Relaxed crystal structures

ThMn2AsN (Cmcm), relaxed in r2SCAN+rVV10:
{"group": "Cmcm", "cell": {"a": 3.975, "b": 22.041, "c": 4.084}, "sites": [["Th", "4c", 0, 0.6969, 0.25], ["Mn", "4c", 0, 0.0443, 0.25], ["Mn", "4c", 0, 0.4571, 0.25], ["As", "4c", 0, 0.886, 0.25], ["N", "4c", 0, 0.2511, 0.25]]}

NaNi2BeAs (P4/nmm), relaxed in r2SCAN+rVV10:
{"group": "P4/nmm", "origin": 2, "cell": {"a": 3.725, "c": 9.783}, "sites": [["Ni", "4f", 0.75, 0.25, 0.1323], ["Be", "2c", 0.25, 0.25, -0.0017], ["As", "2c", 0.25, 0.25, 0.2813], ["Na", "2c", 0.25, 0.25, 0.6084]]}
